Relaxed point defects in ScInSe3 (Cmc21)

Each is one defect in a periodic cell, named by the atoms that it adds and removes. Nearby atoms may have rearranged, and its site needn't be the most stable one. Unless it was free, the lattice is the bulk crystal's, which may come from another functional.

One Se vacancy (In10Sc10Se29, charge +2), relaxed in r2SCAN+rVV10:
49
Lattice="7.7678 0 -6.8519 5.8258 9.5948 0 5.8258 -9.5948 6.8519" pbc="T T T"
Se 9.648 4.798 -5.728
Se 11.515 1.577 -4.661
Se 9.692 -1.59 -4.365
Se 11.685 7.953 -4.405
Sc 9.748 6.455 -3.475
Sc 11.622 -3.152 -3.441
Sc 13.63 6.407 -3.446
In 13.586 2.597 -3.339
In 5.596 2.936 -3.172
In 9.93 2.923 -3.154
Se 7.764 4.511 -2.485
Se 9.737 -4.91 -2.375
Se 11.702 4.756 -2.29
Se 3.851 -1.639 -1.289
Se 7.736 -1.61 -1.287
Se 15.552 -1.621 -1.267
Se 11.636 -1.637 -1.245
Se 5.792 1.617 -0.956
Se 9.703 1.609 -0.954
Se 13.592 1.636 -0.937
Se 17.534 1.644 -0.927
Sc 13.599 -6.237 -0.283
Sc 9.736 -6.427 -0.022
Sc 7.751 3.116 0.039
Sc 3.859 3.172 0.022
Sc 11.647 3.159 0.036
In 9.66 -2.689 0.062
In 5.803 -2.63 0.108
In 13.604 -2.621 0.121
In 17.528 -2.635 0.071
In 7.789 6.913 0.159
Se 11.728 -4.809 1.132
Se 7.815 -4.739 1.1
Se 5.817 4.85 1.086
Se 9.683 4.874 1.071
Se 9.847 -8.032 2.173
Se 7.741 1.507 2.156
Se 11.643 1.555 2.16
Se 9.741 -1.633 2.425
Se 5.813 -1.61 2.469
Se 13.625 -1.61 2.486
Sc 7.771 -3.127 3.37
Sc 11.658 -3.133 3.366
In 7.798 -7.004 3.473
In 9.677 2.622 3.512
Se 5.828 -4.844 4.391
Se 9.669 -4.815 4.559
Se 11.721 -1.643 5.565
Se 7.728 -7.934 5.902

One Se vacancy (In10Sc10Se29, charge -2), loosely relaxed in r2SCAN+rVV10:
49
Lattice="7.7678 0 -6.8519 5.8258 9.5948 0 5.8258 -9.5948 6.8519" pbc="T T T"
Se 7.797 1.621 -4.775
Se 11.394 1.828 -4.548
Se 11.687 7.876 -4.455
Se 9.757 -1.617 -4.372
Sc 9.87 6.235 -3.487
Sc 11.667 -3.188 -3.388
Sc 13.648 6.418 -3.407
In 13.491 2.653 -3.317
In 6.091 3.153 -3.33
In 9.354 3.258 -3.264
Se 9.719 -4.844 -2.322
Se 11.867 4.856 -2.174
Se 7.829 -1.479 -1.303
Se 11.699 -1.512 -1.29
Se 15.486 -1.442 -1.33
Se 9.657 7.69 -1.242
Se 5.807 1.711 -0.998
Se 17.482 1.658 -1.021
Se 9.696 1.751 -1.01
Se 13.593 1.674 -0.922
Sc 13.603 -6.467 -0.011
Sc 9.733 -6.425 0.021
In 5.973 -2.688 0.032
In 9.754 -2.71 -0.031
In 17.383 -2.641 -0.03
Sc 3.869 3.131 0.022
Sc 11.632 3.156 0.024
In 13.627 -2.601 0.097
In 7.737 6.737 0.246
Sc 7.743 2.886 0.251
Se 11.641 -4.669 0.907
Se 15.557 -4.632 0.917
Se 7.74 -4.72 1.097
Se 5.911 4.764 1.142
Se 9.633 4.711 1.224
Se 9.903 -7.843 2.22
Se 11.713 1.537 2.152
Se 9.731 -1.751 2.394
Se 5.774 -1.656 2.389
Se 7.712 1.385 2.352
Se 13.6 -1.913 2.592
Sc 11.517 -3.423 3.362
Sc 7.718 -3.16 3.432
In 9.743 2.662 3.447
In 7.851 -6.961 3.497
Se 5.824 -4.875 4.486
Se 9.508 -4.75 4.629
Se 11.724 -1.835 5.543
Se 7.766 -7.989 5.862

One Sc vacancy (In10Sc9Se30, charge -3), relaxed in r2SCAN+rVV10:
49
Lattice="7.7678 0 -6.8519 5.8258 9.5948 0 5.8258 -9.5948 6.8519" pbc="T T T"
Se 9.913 4.972 -5.749
Se 7.723 2.071 -4.921
Se 11.677 1.59 -4.698
Se 9.746 -1.666 -4.447
Se 11.738 8.066 -4.286
In 5.771 2.542 -3.378
In 9.67 2.597 -3.386
In 13.617 2.765 -3.394
Sc 13.639 6.429 -3.426
Sc 9.729 6.484 -3.429
Se 9.731 -4.868 -2.357
Se 11.649 4.758 -2.35
Se 7.799 4.887 -2.23
Se 11.748 -1.642 -1.253
Se 3.959 -1.53 -1.261
Se 15.426 -1.683 -1.236
Se 7.886 -1.631 -1.224
Se 5.887 1.687 -0.959
Se 9.705 1.691 -0.975
Se 13.524 1.703 -1.026
Se 17.353 1.533 -0.871
Se 1.965 1.595 -0.868
Sc 9.728 -6.458 -0.038
In 13.589 -3.183 -0.013
Sc 3.818 3.139 -0.045
Sc 11.653 3.221 0.02
Sc 7.784 3.26 -0.005
In 7.814 6.9 0.004
In 5.883 -2.719 0.064
In 9.83 -2.663 0.199
In 17.393 -2.614 0.215
Se 7.73 -4.721 1.076
Se 11.483 -4.655 1.076
Se 9.723 4.917 1.057
Se 5.834 4.84 1.152
Se 9.582 -8.02 2.144
Se 11.629 1.612 2.158
Se 7.82 1.667 2.151
Se 13.58 -1.778 2.32
Se 5.849 -1.641 2.426
Se 9.661 -1.601 2.558
Sc 3.925 -3.172 3.439
Sc 7.744 -3.213 3.438
Sc 11.638 -3.178 3.422
In 7.711 -7.007 3.677
In 9.752 2.569 3.706
Se 9.737 -4.934 4.448
Se 5.805 -4.891 4.479
Se 11.586 -1.635 5.642

One Sc vacancy (In10Sc9Se30, charge -2, atomic moments summing to 0.6 μB), loosely relaxed in r2SCAN+rVV10:
49
Lattice="7.7678 0 -6.8519 5.8258 9.5948 0 5.8258 -9.5948 6.8519" pbc="T T T"
Se 9.906 4.977 -5.778
Se 7.732 2.392 -5
Se 11.688 1.579 -4.704
Se 9.737 -1.67 -4.438
Se 11.743 8.06 -4.311
In 5.744 2.54 -3.38
In 9.722 2.636 -3.375
In 13.627 2.742 -3.396
Sc 13.63 6.416 -3.428
Sc 9.735 6.487 -3.439
Se 9.733 -4.881 -2.347
Se 11.635 4.746 -2.345
Se 7.801 4.858 -2.257
Se 15.451 -1.661 -1.262
Se 11.744 -1.632 -1.271
Se 3.931 -1.538 -1.263
Se 7.863 -1.647 -1.236
Se 5.889 1.662 -0.975
Se 9.698 1.663 -0.996
Se 13.528 1.685 -1.024
Se 17.345 1.519 -0.802
Se 1.987 1.572 -0.809
Sc 9.67 -6.432 0
In 13.599 -3.119 -0.016
Sc 3.865 3.162 -0.028
Sc 7.793 3.233 -0.003
Sc 11.646 3.193 0.038
In 7.808 6.891 0.021
In 5.865 -2.723 0.064
In 9.827 -2.673 0.151
In 17.396 -2.622 0.189
Se 11.49 -4.663 1.045
Se 7.712 -4.74 1.08
Se 5.849 4.821 1.148
Se 9.728 4.907 1.051
Se 9.556 -8.03 2.169
Se 11.616 1.601 2.202
Se 7.845 1.653 2.173
Se 13.579 -1.77 2.318
Se 5.853 -1.653 2.427
Se 9.663 -1.629 2.52
Sc 3.924 -3.18 3.43
Sc 7.745 -3.233 3.428
Sc 11.632 -3.183 3.404
In 7.693 -7.016 3.723
In 9.753 2.588 3.753
Se 5.815 -4.9 4.509
Se 9.746 -4.939 4.457
Se 11.598 -1.655 5.627

One In vacancy (In9Sc10Se30, charge -3), relaxed in r2SCAN+rVV10:
49
Lattice="7.7678 0 -6.8519 5.8258 9.5948 0 5.8258 -9.5948 6.8519" pbc="T T T"
Se 9.782 4.757 -5.665
Se 11.69 1.536 -4.682
Se 7.739 1.621 -4.682
Se 9.724 -1.681 -4.423
Se 11.677 7.941 -4.384
In 9.745 2.78 -3.451
Sc 9.62 6.472 -3.485
In 13.61 2.742 -3.36
In 5.76 2.789 -3.426
Sc 13.604 6.406 -3.44
Sc 11.671 -3.137 -3.329
Se 9.722 -4.863 -2.318
Se 11.684 4.734 -2.333
Se 7.772 4.773 -2.297
Se 11.862 -1.658 -1.289
Se 7.837 -1.64 -1.258
Se 15.287 -1.728 -1.213
Se 3.948 -1.641 -1.233
Se 9.719 1.7 -1.061
Se 5.843 1.694 -1.042
Se 13.591 1.663 -1
Se 17.47 1.679 -0.957
Sc 9.69 -6.419 0.047
Sc 13.572 -6.334 0.029
Sc 3.887 3.151 0.028
Sc 7.784 3.175 -0.006
Sc 11.662 3.163 0.014
In 5.904 -2.736 0.109
In 9.937 -2.552 0.051
In 17.276 -2.574 0.061
In 7.768 6.904 0.054
Se 7.738 -4.757 1.122
Se 5.848 4.808 1.135
Se 9.71 4.838 1.114
Se 11.576 -4.809 1.165
Se 11.64 1.538 2.138
Se 9.645 -8.045 2.182
Se 7.788 1.597 2.165
Se 13.596 -1.731 2.421
Se 5.848 -1.672 2.45
Se 9.701 -1.658 2.453
Sc 11.737 -3.12 3.37
In 7.72 -6.87 3.516
Sc 7.784 -3.138 3.546
In 9.749 2.719 3.505
Se 5.824 -4.952 4.474
Se 9.711 -4.874 4.542
Se 11.583 -1.653 5.627
Se 7.731 -7.924 5.904

One In vacancy (In9Sc10Se30, charge -2, atomic moments summing to 0.6 μB), loosely relaxed in r2SCAN+rVV10:
49
Lattice="7.7678 0 -6.8519 5.8258 9.5948 0 5.8258 -9.5948 6.8519" pbc="T T T"
Se 9.785 4.81 -5.694
Se 11.671 1.554 -4.674
Se 7.749 1.691 -4.683
Se 9.737 -1.668 -4.418
Se 11.661 7.956 -4.355
Sc 9.605 6.478 -3.459
In 9.755 2.753 -3.379
In 13.609 2.756 -3.384
Sc 13.617 6.41 -3.45
In 5.771 2.758 -3.349
Se 9.777 -4.839 -2.324
Se 11.67 4.745 -2.319
Se 7.749 4.754 -2.273
Se 12.082 -1.593 -1.334
Se 15.108 -1.64 -1.289
Se 3.922 -1.656 -1.207
Se 7.986 -1.667 -1.248
Se 5.826 1.659 -0.99
Se 9.723 1.652 -1.019
Se 13.605 1.711 -1.009
Se 17.482 1.691 -0.954
Sc 9.704 -6.394 0.033
Sc 13.576 -6.306 -0.004
In 5.965 -2.761 0.017
Sc 7.784 3.141 0.027
Sc 3.874 3.165 0.027
Sc 11.658 3.151 0.036
In 10.131 -2.582 0.057
In 17.077 -2.579 0.114
In 7.705 6.893 0.054
Se 7.725 -4.776 1.122
Se 11.582 -4.75 1.132
Se 9.705 4.814 1.112
Se 5.87 4.792 1.163
Se 11.639 1.516 2.149
Se 9.676 -8.015 2.176
Se 7.775 1.558 2.188
Se 5.854 -1.686 2.356
Se 9.696 -1.66 2.448
Se 13.57 -1.708 2.481
Sc 3.936 -3.171 3.417
Sc 7.759 -3.182 3.432
Sc 11.711 -3.126 3.409
In 7.724 -6.917 3.52
In 9.735 2.705 3.494
Se 5.828 -4.942 4.453
Se 9.676 -4.864 4.538
Se 11.445 -1.685 5.68
Se 7.726 -7.93 5.918

One interstitial Se atom (In10Sc10Se31, charge -2), loosely relaxed in r2SCAN+rVV10:
51
Lattice="7.7678 0 -6.8519 5.8258 9.5948 0 5.8258 -9.5948 6.8519" pbc="T T T"
Se 9.682 4.805 -5.701
Se 11.577 1.561 -4.787
Se 7.833 1.492 -4.655
Se 9.709 -1.754 -4.401
Se 11.742 7.905 -4.359
In 13.741 2.029 -3.517
In 5.861 2.706 -3.439
In 9.729 2.8 -3.374
Sc 13.696 6.199 -3.388
Sc 9.769 6.44 -3.422
Sc 11.49 -3.414 -3.318
Se 11.648 4.721 -2.393
Se 7.823 4.77 -2.257
Se 9.651 -4.214 -1.398
Se 3.842 -1.417 -1.375
Se 7.57 -1.401 -1.393
Se 11.831 -1.37 -1.392
Se 15.561 -1.596 -1.256
Se 9.7 1.732 -0.992
Se 13.648 1.72 -0.991
Se 17.411 1.657 -0.969
Se 5.839 1.809 -1.013
In 9.708 -1.985 -0.06
Sc 3.854 3.259 -0.052
Sc 11.654 3.264 -0.071
In 13.57 -2.795 -0.033
In 7.804 6.992 0
Sc 13.608 -6.472 0.051
In 5.745 -2.452 0.091
In 17.578 -2.516 0.058
Sc 9.708 -6.366 0.154
Sc 7.775 3.23 0.173
Se 5.648 5.065 0.885
Se 9.926 5.098 0.901
Se 7.687 -4.902 1.332
Se 11.748 -4.909 1.303
Se 7.689 0.899 1.704
Se 11.65 1.534 2.056
Se 9.687 -8.085 2.217
Se 13.612 -1.734 2.342
Se 9.727 -1.749 2.475
Se 5.722 -1.778 2.582
Se 7.813 3.992 2.816
In 9.485 1.872 3.344
In 7.711 -6.822 3.417
Sc 11.715 -3.228 3.436
Sc 7.72 -3.246 3.461
Se 9.707 -4.824 4.511
Se 5.792 -4.823 4.694
Se 11.711 -1.47 5.473
Se 7.762 -7.882 5.788

One interstitial Se atom (In10Sc10Se31, charge -1, atomic moments summing to 0.7 μB), relaxed in r2SCAN+rVV10:
51
Lattice="7.7678 0 -6.8519 5.8258 9.5948 0 5.8258 -9.5948 6.8519" pbc="T T T"
Se 9.694 4.818 -5.714
Se 11.549 1.548 -4.801
Se 7.825 1.505 -4.672
Se 9.71 -1.749 -4.401
Se 11.738 7.91 -4.378
In 13.674 1.986 -3.478
In 5.852 2.713 -3.471
In 9.719 2.798 -3.383
Sc 13.667 6.234 -3.419
Sc 9.766 6.447 -3.42
Sc 11.525 -3.377 -3.343
Se 11.653 4.72 -2.389
Se 7.822 4.78 -2.276
Se 9.647 -4.241 -1.501
Se 3.877 -1.437 -1.352
Se 7.585 -1.437 -1.366
Se 11.845 -1.413 -1.38
Se 15.57 -1.587 -1.259
Se 9.693 1.722 -1.002
Se 13.64 1.691 -0.96
Se 5.84 1.803 -1.048
Se 17.412 1.647 -0.939
Sc 3.859 3.246 -0.068
Sc 11.646 3.253 -0.068
Sc 13.613 -6.462 0.036
In 13.616 -2.803 -0.007
In 9.726 -1.878 -0.033
In 7.81 7.004 0.001
In 5.755 -2.564 0.081
In 17.578 -2.554 0.05
Sc 7.763 3.25 0.099
Sc 9.697 -6.38 0.164
Se 5.687 5.018 0.892
Se 9.869 5.035 0.931
Se 11.728 -4.884 1.275
Se 7.689 -4.848 1.277
Se 7.677 1.001 1.717
Se 11.682 1.546 2.061
Se 9.662 -8.074 2.213
Se 13.616 -1.715 2.354
Se 5.73 -1.763 2.539
Se 9.718 -1.69 2.498
Se 7.807 3.984 3.048
In 7.716 -6.793 3.442
Sc 11.717 -3.211 3.422
In 9.531 1.784 3.378
Sc 7.711 -3.231 3.463
Se 9.701 -4.815 4.496
Se 5.797 -4.819 4.669
Se 11.709 -1.484 5.481
Se 7.761 -7.893 5.796

One interstitial Sc atom (In10Sc11Se30, charge +3), loosely relaxed in r2SCAN+rVV10:
51
Lattice="7.7678 0 -6.8519 5.8258 9.5948 0 5.8258 -9.5948 6.8519" pbc="T T T"
Se 9.72 4.915 -5.752
Se 11.594 1.498 -4.816
Se 7.82 1.588 -4.748
Se 9.726 -1.949 -4.483
Se 11.698 7.909 -4.258
In 5.714 2.671 -3.362
Sc 13.534 6.232 -3.404
Sc 9.701 6.38 -3.378
In 13.66 2.536 -3.308
In 9.76 2.604 -3.307
Se 11.627 4.548 -2.4
Se 15.565 4.591 -2.379
Se 7.775 4.666 -2.254
Se 7.741 -1.755 -1.266
Se 11.656 -1.764 -1.29
Se 15.548 -1.566 -1.277
Se 3.74 -1.696 -1.105
Se 9.719 1.422 -1.022
Se 5.752 1.541 -1.041
Se 13.599 1.515 -0.953
Se 17.526 1.608 -0.906
Sc 9.706 -6.488 -0.021
Sc 13.523 -6.304 0.011
Sc 7.778 2.845 0.01
Sc 11.623 2.996 -0.031
Sc 3.933 3.238 -0.046
Sc 7.77 6.266 0.017
In 9.718 -2.682 0.147
In 5.81 -2.682 0.182
In 13.641 -2.592 0.161
In 17.41 -2.569 0.188
In 1.932 -0.064 0.572
Se 7.742 -4.821 1.096
Se 5.867 4.67 1.144
Se 9.727 4.677 1.076
Se 11.639 -4.777 1.178
Se 9.691 -8.11 2.126
Se 11.554 1.383 2.098
Se 7.718 1.332 2.176
Se 5.814 -1.714 2.544
Se 9.73 -1.667 2.505
Se 13.622 -1.648 2.548
In 7.66 -6.849 3.112
Sc 3.978 -3.379 3.43
Sc 7.816 -3.214 3.468
Sc 11.673 -3.176 3.472
In 9.663 2.459 3.52
Se 5.91 -5.01 4.441
Se 9.768 -4.855 4.545
Se 7.738 -7.74 5.704
Se 11.772 -1.693 5.776

One interstitial In atom (In11Sc10Se30, charge +3), loosely relaxed in r2SCAN+rVV10:
51
Lattice="7.7678 0 -6.8519 5.8258 9.5948 0 5.8258 -9.5948 6.8519" pbc="T T T"
Se 9.715 4.915 -5.747
Se 7.725 1.505 -4.789
Se 11.678 1.657 -4.721
Se 9.732 -1.487 -4.268
Se 11.685 8.066 -4.336
In 9.624 2.872 -3.727
Sc 11.641 -3.062 -3.369
In 5.824 2.581 -3.389
Sc 9.769 6.534 -3.361
Sc 13.615 6.553 -3.39
In 13.504 2.848 -3.323
Se 7.876 4.72 -2.409
Se 9.696 -4.853 -2.325
Se 11.717 4.884 -2.284
Se 15.501 -1.565 -1.217
Se 3.881 -1.43 -1.244
Se 11.518 -1.584 -1.056
Se 9.691 1.974 -1.141
Se 7.844 -1.591 -1.029
Se 17.476 1.592 -1.037
Se 13.523 1.673 -1.021
Se 5.878 1.754 -0.949
Sc 13.561 -6.45 -0.051
Sc 9.717 -6.586 0.021
In 9.703 -3.2 0.026
Sc 3.887 3.25 -0.041
Sc 7.706 3.418 -0.003
Sc 11.705 3.358 -0.041
In 13.593 -2.597 0.207
In 17.472 -2.565 0.157
In 5.718 -2.478 0.225
In 7.794 7.147 0.201
In 9.665 0.125 0.668
Se 11.687 -4.818 1.145
Se 9.714 5.051 1.113
Se 7.774 -4.833 1.242
Se 5.827 4.972 1.156
Se 7.819 1.727 2.098
Se 11.595 1.663 2.073
Se 9.697 -8.155 2.152
Se 9.72 -1.831 2.373
Se 13.591 -1.575 2.556
Se 5.853 -1.53 2.611
In 7.902 -6.868 3.48
Sc 7.673 -3.191 3.535
Sc 11.776 -3.225 3.49
In 9.749 2.798 3.536
Se 5.762 -4.835 4.516
Se 9.732 -4.835 4.488
Se 11.644 -1.599 5.594
Se 7.776 -7.895 5.837

One interstitial In atom (In11Sc10Se30, charge +1), loosely relaxed in r2SCAN+rVV10:
51
Lattice="7.7678 0 -6.8519 5.8258 9.5948 0 5.8258 -9.5948 6.8519" pbc="T T T"
Se 9.727 4.807 -5.684
Se 7.706 1.455 -4.806
Se 11.755 1.538 -4.763
Se 9.742 -1.57 -4.325
Se 11.656 7.983 -4.341
In 9.692 2.745 -3.784
Sc 11.642 -3.147 -3.407
In 5.884 2.635 -3.365
Sc 9.73 6.438 -3.375
Sc 13.618 6.511 -3.368
In 13.532 2.771 -3.307
Se 9.731 -4.85 -2.304
Se 7.762 4.787 -2.344
Se 11.772 4.844 -2.296
Se 3.858 -1.516 -1.252
Se 9.704 1.958 -1.293
Se 15.454 -1.702 -1.178
Se 7.79 -1.568 -1.102
Se 11.49 -1.639 -1.081
Se 13.556 1.628 -0.973
Se 17.455 1.581 -1.018
Se 5.899 1.693 -0.958
Sc 11.698 3.283 -0.073
Sc 9.714 -6.556 0.036
Sc 13.563 -6.501 -0.024
In 9.624 -3.142 0.035
Sc 3.929 3.17 0.004
Sc 7.742 3.344 -0.045
In 17.494 -2.644 0.147
In 7.73 7.062 0.132
In 13.499 -2.712 0.214
In 5.735 -2.554 0.188
In 9.802 0.152 0.705
Se 5.836 4.964 1.096
Se 9.746 4.951 1.097
Se 7.788 -4.836 1.181
Se 11.704 -4.815 1.158
Se 7.781 1.731 2.113
Se 11.688 1.689 2.116
Se 9.748 -8.092 2.172
Se 9.654 -1.904 2.452
Se 13.594 -1.631 2.539
Se 5.869 -1.632 2.589
In 7.893 -6.879 3.536
Sc 7.692 -3.305 3.542
Sc 11.695 -3.205 3.527
In 9.753 2.755 3.536
Se 5.728 -4.87 4.563
Se 9.751 -4.877 4.567
Se 11.599 -1.52 5.603
Se 7.792 -7.929 5.896

One interstitial In atom (In11Sc10Se30, charge +2, atomic moments summing to 0.7 μB), loosely relaxed in r2SCAN+rVV10:
51
Lattice="7.7678 0 -6.8519 5.8258 9.5948 0 5.8258 -9.5948 6.8519" pbc="T T T"
Se 9.721 4.819 -5.695
Se 7.715 1.464 -4.779
Se 11.75 1.564 -4.75
Se 9.738 -1.561 -4.313
Se 11.661 7.999 -4.34
In 9.69 2.759 -3.759
Sc 11.64 -3.134 -3.404
In 5.873 2.63 -3.357
Sc 9.744 6.449 -3.375
Sc 13.609 6.516 -3.379
In 13.541 2.769 -3.303
Se 7.794 4.748 -2.366
Se 9.708 -4.873 -2.319
Se 11.748 4.829 -2.303
Se 3.861 -1.508 -1.254
Se 15.454 -1.681 -1.184
Se 9.692 1.96 -1.217
Se 7.807 -1.595 -1.079
Se 11.489 -1.629 -1.076
Se 13.543 1.624 -0.982
Se 17.464 1.57 -1.017
Se 5.889 1.704 -0.947
Sc 11.703 3.308 -0.059
Sc 9.714 -6.582 0.032
Sc 13.567 -6.5 -0.026
In 9.641 -3.188 0.022
Sc 3.915 3.19 -0.014
Sc 7.718 3.37 -0.018
In 7.739 7.077 0.142
In 13.513 -2.69 0.223
In 17.481 -2.628 0.151
In 5.722 -2.536 0.202
In 9.791 0.116 0.673
Se 11.706 -4.818 1.142
Se 5.828 4.963 1.11
Se 9.742 4.972 1.103
Se 7.783 -4.851 1.204
Se 7.818 1.711 2.103
Se 11.656 1.654 2.092
Se 9.743 -8.113 2.178
Se 9.679 -1.884 2.405
Se 13.598 -1.62 2.55
Se 5.861 -1.607 2.599
In 7.901 -6.9 3.528
Sc 7.681 -3.271 3.535
Sc 11.728 -3.217 3.511
In 9.763 2.747 3.541
Se 5.749 -4.884 4.535
Se 9.738 -4.867 4.535
Se 11.6 -1.553 5.591
Se 7.787 -7.94 5.881

Se in place of one Sc atom (In10Sc9Se31, charge +1), loosely relaxed in r2SCAN+rVV10:
50
Lattice="7.7678 0 -6.8519 5.8258 9.5948 0 5.8258 -9.5948 6.8519" pbc="T T T"
Se 9.758 4.88 -5.734
Se 7.752 1.522 -4.75
Se 11.653 1.598 -4.705
Se 9.721 -1.648 -4.355
Se 11.687 7.972 -4.343
Sc 11.648 -3.176 -3.4
In 5.769 2.843 -3.426
In 9.751 2.822 -3.407
Sc 13.609 6.41 -3.397
Sc 9.719 6.456 -3.403
In 13.604 2.683 -3.343
Se 7.778 4.711 -2.37
Se 9.731 -4.901 -2.316
Se 11.665 4.743 -2.319
Se 11.68 -1.653 -1.212
Se 3.847 -1.556 -1.245
Se 7.775 -1.597 -1.244
Se 15.495 -1.595 -1.216
Se 5.78 1.692 -1.07
Se 9.696 1.655 -1.073
Se 13.624 1.651 -0.966
Se 17.499 1.582 -0.931
Se 13.58 -6.767 0.013
Sc 7.772 3.14 -0.015
Sc 3.944 3.235 0.041
Sc 11.628 3.152 -0.009
Sc 9.635 -6.369 0.081
In 13.6 -2.83 0.135
In 17.444 -2.652 0.144
In 5.808 -2.606 0.119
In 9.71 -2.644 0.149
In 7.772 6.91 0.134
Se 11.597 -4.751 1.143
Se 7.733 -4.709 1.107
Se 5.857 4.846 1.118
Se 9.702 4.874 1.073
Se 9.644 -7.999 2.213
Se 7.783 1.581 2.174
Se 11.622 1.58 2.164
Se 13.592 -1.659 2.46
Se 5.813 -1.627 2.501
Se 9.7 -1.616 2.513
Sc 11.646 -3.157 3.432
In 7.7 -6.802 3.488
Sc 7.76 -3.143 3.461
In 9.716 2.766 3.482
Se 5.829 -4.91 4.496
Se 9.668 -4.855 4.546
Se 11.639 -1.644 5.629
Se 7.701 -8.007 5.911

Se in place of one In atom (In9Sc10Se31, charge +1), loosely relaxed in r2SCAN+rVV10:
50
Lattice="7.7678 0 -6.8519 5.8258 9.5948 0 5.8258 -9.5948 6.8519" pbc="T T T"
Se 9.776 4.825 -5.716
Se 7.776 1.599 -4.704
Se 11.659 1.584 -4.671
Se 11.683 7.944 -4.398
Se 9.76 -1.617 -4.344
Sc 9.757 6.38 -3.468
Sc 13.644 6.428 -3.416
In 5.843 2.642 -3.327
In 9.714 2.678 -3.333
In 13.59 2.677 -3.318
Se 7.77 4.74 -2.37
Se 9.759 -4.866 -2.329
Se 11.684 4.744 -2.321
Se 3.847 -1.579 -1.34
Se 7.864 -1.597 -1.241
Se 11.794 -1.541 -1.155
Se 15.398 -1.536 -1.165
Se 5.844 1.647 -0.95
Se 9.718 1.654 -0.957
Se 17.475 1.643 -0.931
Se 13.574 1.663 -0.942
Sc 9.691 -6.435 0.027
Sc 13.589 -6.399 0.009
In 5.829 -2.65 0.02
Se 13.605 -2.719 -0.02
Sc 3.912 3.163 0.03
Sc 7.779 3.195 -0.007
Sc 11.64 3.191 0.025
In 17.468 -2.753 0.107
In 7.769 6.965 0.11
In 9.751 -2.738 0.171
Se 7.762 -4.72 1.11
Se 11.567 -4.746 1.142
Se 5.861 4.897 1.093
Se 9.71 4.912 1.064
Se 9.708 -8.026 2.182
Se 13.59 -1.666 2.166
Se 7.752 1.612 2.156
Se 11.653 1.618 2.197
Se 5.825 -1.647 2.418
Se 9.685 -1.625 2.528
Sc 3.919 -3.202 3.402
Sc 7.722 -3.199 3.403
Sc 11.604 -3.212 3.408
In 7.796 -6.923 3.539
In 9.685 2.65 3.545
Se 5.823 -4.854 4.512
Se 9.68 -4.85 4.542
Se 11.619 -1.608 5.566
Se 7.758 -7.924 5.916

Sc in place of one Se atom (In10Sc11Se29, charge +1), loosely relaxed in r2SCAN+rVV10:
50
Lattice="7.7678 0 -6.8519 5.8258 9.5948 0 5.8258 -9.5948 6.8519" pbc="T T T"
Sc 7.761 -0.03 -5.959
Se 9.832 4.941 -5.641
Se 11.62 1.557 -4.676
Se 9.655 -1.576 -4.614
Se 11.767 8.036 -4.604
In 6.231 1.709 -3.847
In 9.343 2.587 -3.594
Sc 11.669 -3.141 -3.385
Sc 13.619 6.416 -3.407
In 13.478 2.68 -3.314
Sc 9.71 6.487 -3.309
Se 11.704 4.877 -2.298
Se 9.797 -4.857 -2.248
Se 7.814 4.906 -2.178
Se 7.825 -1.493 -1.324
Se 3.942 -1.393 -1.287
Se 15.582 -1.388 -1.298
Se 11.57 -1.538 -1.247
Se 5.878 1.79 -1.191
Se 9.745 1.761 -1.055
Se 13.585 1.724 -0.912
Se 17.573 1.689 -0.657
Se 1.818 1.631 -0.606
In 17.342 -2.93 -0.086
In 7.944 6.709 -0.114
In 5.872 -2.594 0.015
In 13.635 -2.476 -0.009
Sc 7.806 3.142 0.011
Sc 11.619 3.237 0.027
In 9.651 -2.684 0.099
Sc 4.004 3.146 0.086
Sc 9.635 -6.425 0.23
Sc 13.616 -6.14 0.199
Se 7.769 -4.635 1.124
Se 5.849 4.793 1.185
Se 9.716 4.905 1.161
Se 11.636 -4.888 1.357
Se 7.705 1.579 2.245
Se 9.495 -8.051 2.301
Se 11.618 1.767 2.327
Se 5.809 -1.66 2.446
Se 13.578 -1.695 2.441
Se 9.756 -1.65 2.477
Sc 11.642 -3.248 3.418
Sc 7.784 -3.098 3.502
In 9.58 2.592 3.689
In 7.738 -6.877 3.789
Se 9.6 -4.843 4.623
Se 5.826 -4.732 4.742
Se 11.63 -1.614 5.65

Sc in place of one Se atom (In10Sc11Se29, charge +3), loosely relaxed in r2SCAN+rVV10:
50
Lattice="7.7678 0 -6.8519 5.8258 9.5948 0 5.8258 -9.5948 6.8519" pbc="T T T"
Se 9.662 4.721 -5.746
Se 11.791 1.53 -4.767
Se 7.827 1.387 -4.741
Se 9.729 -1.664 -4.481
Se 11.603 7.898 -4.47
In 5.919 2.557 -3.456
In 9.789 2.556 -3.476
Sc 9.888 6.139 -3.507
Sc 13.624 6.426 -3.455
Sc 11.648 -3.143 -3.382
In 13.673 2.59 -3.299
Se 11.735 4.642 -2.386
Se 7.763 4.802 -2.441
Se 9.66 -4.802 -2.234
Se 9.622 8.011 -1.566
Se 7.613 -1.556 -1.312
Se 11.791 -1.694 -1.163
Se 15.435 -1.646 -1.164
Se 5.866 1.73 -1.013
Se 9.69 1.657 -1.034
Se 13.563 1.557 -0.948
Se 17.408 1.526 -0.847
In 9.654 -2.577 -0.078
Sc 7.826 3.29 -0.128
Sc 9.639 -6.469 -0.015
In 17.465 -2.687 0.002
Sc 11.641 3.086 0.003
Sc 3.976 3.21 0.041
In 7.749 6.946 -0.031
Sc 13.488 -6.476 0.09
In 5.776 -2.665 0.131
In 13.631 -2.136 0.818
Se 5.812 5.023 0.932
Se 9.815 4.99 0.964
Se 7.732 -4.79 1.129
Se 11.577 -4.973 1.208
Se 7.907 1.79 2.109
Se 9.559 -8.147 2.31
Se 11.793 1.371 2.273
Se 9.711 -1.716 2.37
Se 5.794 -1.572 2.466
In 7.74 -6.465 3.342
Sc 11.481 -3.397 3.339
Sc 7.69 -3.069 3.459
In 9.835 2.541 3.665
Sc 13.618 -0.035 3.917
Se 5.717 -4.978 4.483
Se 9.647 -4.799 4.572
Se 11.728 -1.529 5.265
Se 7.768 -7.838 5.75
